Relaxed structures: Hg0.25Mg0.75Se/AlSb on GaSb(110)

Each layer is strained to the substrate's lattice, and an alloy is one quasirandom cell.

Bulk Hg0.25Mg0.75Se, strained in its (110) plane (4 Hg, 12 Mg and 16 Se atoms), relaxed in r2SCAN+rVV10:
32
Lattice="8.6394 0 0 0 12.218 0 0 0 8.3076" pbc="T T T"
Se 2.162 4.659 0.967
Se 6.478 4.65 0.965
Mg -0.001 6.095 1.025
Mg 4.322 6.095 1.023
Se 2.216 10.696 0.967
Se 6.399 10.65 1.029
Mg 4.32 12.202 1.033
Hg 8.614 12.184 0.967
Se 4.314 1.451 3.14
Hg 2.169 3.069 3.128
Hg 6.461 3.069 3.129
Se 4.392 7.598 3.112
Se 8.57 7.611 3.11
Hg 2.166 9.126 3.133
Mg 6.476 9.147 3.12
Se 8.635 1.496 3.154
Mg 4.32 6.109 5.2
Mg 8.636 6.111 5.199
Se 6.476 10.696 5.198
Mg 4.329 12.183 5.245
Mg 8.633 12.151 5.2
Se 2.163 4.679 5.273
Se 6.473 4.671 5.277
Se 2.166 10.741 5.281
Se 8.635 1.62 7.16
Se 4.321 1.555 7.286
Mg 2.181 3.031 7.268
Mg 6.457 3.031 7.267
Se 0.007 7.667 7.271
Se 4.34 7.66 7.267
Mg 2.181 9.089 7.265
Mg 6.495 9.13 7.261

A superlattice of the two layers (32 Al, 8 Hg, 24 Mg, 32 Sb and 32 Se atoms), relaxed in r2SCAN:
128
Lattice="8.6394 0 0 0 12.218 0 0 0 34.1539" pbc="T T T"
Hg 8.601 0.035 0.729
Se 2.162 4.506 0.995
Se 6.477 4.498 0.982
Mg 8.637 5.971 1.045
Se 6.446 10.509 1.03
Se 2.174 10.574 0.964
Mg 4.332 12.018 1.044
Mg 4.323 5.975 1.055
Hg 2.148 2.808 3.145
Hg 6.488 2.817 3.142
Hg 2.165 8.916 3.089
Mg 6.494 8.951 3.11
Se 4.321 1.236 3.175
Se 8.635 1.26 3.19
Se 4.409 7.41 3.178
Se 8.57 7.402 3.179
Se 6.479 10.495 5.192
Se 2.168 4.476 5.267
Se 6.474 4.468 5.273
Mg 4.324 5.907 5.255
Mg 8.638 5.9 5.263
Se 2.164 10.543 5.259
Mg 4.333 11.973 5.273
Mg 8.628 11.956 5.251
Se 8.637 1.415 7.214
Mg 2.16 8.911 7.248
Mg 6.473 8.927 7.245
Se 4.324 1.363 7.3
Mg 2.175 2.837 7.265
Mg 6.467 2.835 7.266
Se 4.319 7.471 7.301
Se 8.635 7.481 7.305
Se 2.164 4.474 9.265
Se 6.481 4.464 9.262
Se 6.396 10.44 9.329
Se 2.231 10.499 9.268
Mg 4.333 12.013 9.346
Hg 8.617 11.975 9.332
Mg 0 5.911 9.356
Mg 4.326 5.911 9.357
Hg 2.174 2.869 11.408
Hg 6.468 2.875 11.413
Hg 2.178 8.911 11.419
Mg 6.484 8.941 11.417
Se 4.323 1.244 11.469
Se 0 1.293 11.53
Se 4.408 7.379 11.476
Se 8.573 7.397 11.465
Se 6.481 10.5 13.468
Se 2.164 4.477 13.565
Se 6.483 4.463 13.58
Mg 0 5.89 13.556
Mg 4.328 5.887 13.57
Se 2.165 10.548 13.559
Mg 8.629 11.947 13.577
Mg 4.336 11.958 13.563
Se 0.001 1.398 15.592
Se 4.323 1.399 15.587
Mg 2.16 2.884 15.582
Mg 6.484 2.88 15.599
Se 4.324 7.528 15.604
Se 8.638 7.524 15.599
Mg 2.161 8.997 15.606
Mg 6.482 9.012 15.576
Al 0 0.129 17.719
Al 4.322 0.128 17.716
Sb 2.161 4.71 17.686
Sb 6.481 4.712 17.693
Al 0.001 6.236 17.715
Al 4.321 6.235 17.716
Sb 2.161 10.825 17.699
Sb 6.481 10.822 17.688
Sb 0 1.725 19.859
Sb 4.321 1.724 19.859
Al 2.161 3.277 19.911
Al 6.48 3.277 19.915
Sb 0.001 7.831 19.859
Sb 4.32 7.83 19.859
Al 2.161 9.383 19.916
Al 6.48 9.382 19.909
Al 0 0.205 22.053
Al 4.32 0.207 22.059
Sb 2.16 4.775 22.107
Sb 6.48 4.776 22.109
Al 0 6.317 22.06
Al 4.32 6.316 22.058
Sb 2.16 10.883 22.11
Sb 6.479 10.881 22.106
Sb 8.638 1.721 24.246
Sb 4.319 1.718 24.26
Al 2.16 3.261 24.295
Al 6.478 3.262 24.295
Sb -0.001 7.827 24.261
Sb 4.319 7.826 24.256
Al 2.16 9.368 24.297
Al 6.478 9.368 24.297
Al 8.637 0.201 26.428
Al 4.318 6.316 26.449
Al 4.319 0.203 26.451
Sb 2.158 4.774 26.489
Sb 6.479 4.775 26.488
Al 8.638 6.318 26.457
Sb 2.158 10.881 26.488
Sb 6.478 10.879 26.492
Sb 4.318 1.714 28.644
Sb 8.637 1.715 28.612
Sb 4.317 7.836 28.633
Al 2.159 3.255 28.682
Al 6.476 3.257 28.679
Sb 8.637 7.829 28.651
Al 2.157 9.374 28.689
Al 6.478 9.374 28.698
Al 4.317 0.228 30.847
Al 8.636 0.175 30.773
Al 4.315 6.339 30.825
Sb 2.161 4.782 30.874
Sb 6.471 4.787 30.867
Al 8.637 6.335 30.854
Sb 2.169 10.876 30.9
Sb 6.464 10.873 30.915
Sb 8.635 1.803 32.872
Al 2.222 3.234 33.05
Al 6.411 3.234 33.036
Al 2.164 9.275 33.048
Sb 4.317 1.637 33.095
Sb 4.314 7.743 33.06
Sb 8.637 7.765 33.075
Al 6.467 9.273 33.066
